Relaxed surfaces of Ti7O6N3 (P-31m)

Miller indices refer to the conventional cell with roughly a = 5.2 Å, c = 6.8 Å. A slab's termination, or an adsorbate's site, needn't be the most stable one. Unless it was free, the lattice is the bulk crystal's, which may come from another functional.

A (2-1-12) slab (15 N, 30 O and 35 Ti atoms), relaxed in r2SCAN:
80
Lattice="8.7767 0 0 0 8.9117 0 0 0 23.2028" pbc="T T F"
O 4.209 1.35 7.286
N 1.355 1.484 7.255
N 1.355 7.428 7.255
O 4.209 7.562 7.286
N 1.392 4.456 7.415
O 7.201 1.358 7.454
Ti 2.837 2.855 7.55
Ti 8.709 2.943 7.528
O 7.418 4.456 7.45
Ti 8.709 5.969 7.528
Ti 2.837 6.057 7.55
O 7.201 7.554 7.454
Ti 2.734 0 7.621
Ti 5.553 0 7.608
Ti 8.768 0 7.555
O 4.101 4.456 7.567
Ti 4.285 4.456 9.447
Ti 7.218 4.456 9.43
O 5.742 0 9.479
N 8.613 0 9.542
Ti 1.371 1.559 9.451
Ti 7.134 1.576 9.528
N 8.648 2.962 9.505
O 2.809 3.057 9.492
O 2.809 5.855 9.492
N 8.648 5.949 9.505
Ti 7.134 7.336 9.528
Ti 1.371 7.353 9.451
O 2.715 0 9.57
O 5.71 3.045 9.584
Ti 1.283 4.456 9.582
O 5.71 5.867 9.584
Ti 8.638 2.89 11.542
Ti 8.638 6.022 11.542
Ti 2.744 0 11.601
Ti 5.706 0 11.588
Ti 8.559 0 11.615
O 1.286 1.4 11.557
O 4.203 1.4 11.646
N 7.133 1.5 11.601
O 1.163 4.456 11.646
O 4.326 4.456 11.557
N 7.133 4.456 11.601
N 7.133 7.411 11.601
O 1.286 7.511 11.557
O 4.203 7.511 11.646
Ti 5.628 2.89 11.661
Ti 5.628 6.022 11.661
O 2.773 0 13.632
O 8.556 3.045 13.619
Ti 4.206 4.456 13.621
O 8.556 5.867 13.619
N 5.653 0 13.661
O 8.524 0 13.723
Ti 7.131 1.576 13.675
N 5.617 2.962 13.697
O 2.68 3.057 13.711
O 2.68 5.855 13.711
N 5.617 5.949 13.697
Ti 7.131 7.336 13.675
Ti 4.118 1.559 13.751
Ti 1.204 4.456 13.756
Ti 7.047 4.456 13.773
Ti 4.118 7.353 13.751
Ti 2.755 0 15.582
Ti 5.497 0 15.648
Ti 8.712 0 15.595
O 1.387 4.456 15.636
O 7.064 1.358 15.749
Ti 2.651 2.855 15.653
Ti 5.556 2.943 15.674
Ti 5.556 5.969 15.674
Ti 2.651 6.057 15.653
O 7.064 7.554 15.749
N 4.097 4.456 15.788
O 6.847 4.456 15.752
O 1.279 1.35 15.917
N 4.133 1.484 15.948
N 4.133 7.428 15.948
O 1.279 7.562 15.917

A (0001) slab (12 N, 24 O and 28 Ti atoms, net moment 2.5 μB), relaxed in r2SCAN:
64
Lattice="5.1452 0 0 0 8.9117 0 0 0 28.9208" pbc="T T F"
Ti 0.005 0 7.654
O 1.691 0 8.514
O 4.295 1.451 8.517
O 4.295 7.46 8.517
O 1.719 2.961 8.692
O 4.281 4.456 8.692
O 1.719 5.95 8.692
Ti 3.454 2.941 9.648
Ti 0.843 4.456 9.636
Ti 3.454 5.97 9.648
Ti 3.314 0 9.745
Ti 0.879 1.55 9.77
Ti 0.879 7.362 9.77
N 5.111 0 10.93
N 2.573 1.512 10.92
N 5.139 3.001 10.883
N 2.588 4.456 10.9
N 5.139 5.911 10.883
N 2.573 7.4 10.92
Ti 1.86 0 12.13
Ti 4.263 1.564 12.115
Ti 1.634 2.883 12.106
Ti 4.343 4.456 12.089
Ti 1.634 6.029 12.106
Ti 4.263 7.347 12.115
O 3.363 3.052 13.238
O 0.965 4.456 13.217
O 3.363 5.86 13.238
O 3.499 0 13.281
O 0.825 1.402 13.25
O 0.825 7.51 13.25
Ti 5.111 0 14.436
Ti 2.607 4.456 14.485
O 4.219 4.456 15.639
O 1.608 0 15.704
O 4.355 1.404 15.682
O 1.747 3.054 15.671
O 1.747 5.857 15.671
O 4.355 7.508 15.682
Ti 3.374 0 16.831
Ti 0.939 1.573 16.815
Ti 3.454 2.891 16.806
Ti 0.713 4.456 16.791
Ti 3.454 6.02 16.806
Ti 0.939 7.339 16.815
N 5.13 0 18.021
N 2.579 1.455 18.038
N 0 2.944 18.001
N 2.607 4.456 17.99
N 0 5.967 18.001
N 2.579 7.457 18.038
Ti 1.694 2.906 19.151
Ti 4.403 4.456 19.176
Ti 1.694 6.005 19.151
Ti 1.729 0 19.285
Ti 4.264 1.515 19.273
Ti 4.264 7.397 19.273
O 3.436 0 20.228
O 0.853 1.494 20.228
O 0.853 7.417 20.228
O 3.422 3.004 20.404
O 0.882 4.456 20.407
O 3.422 5.907 20.404
Ti 2.568 4.456 21.266
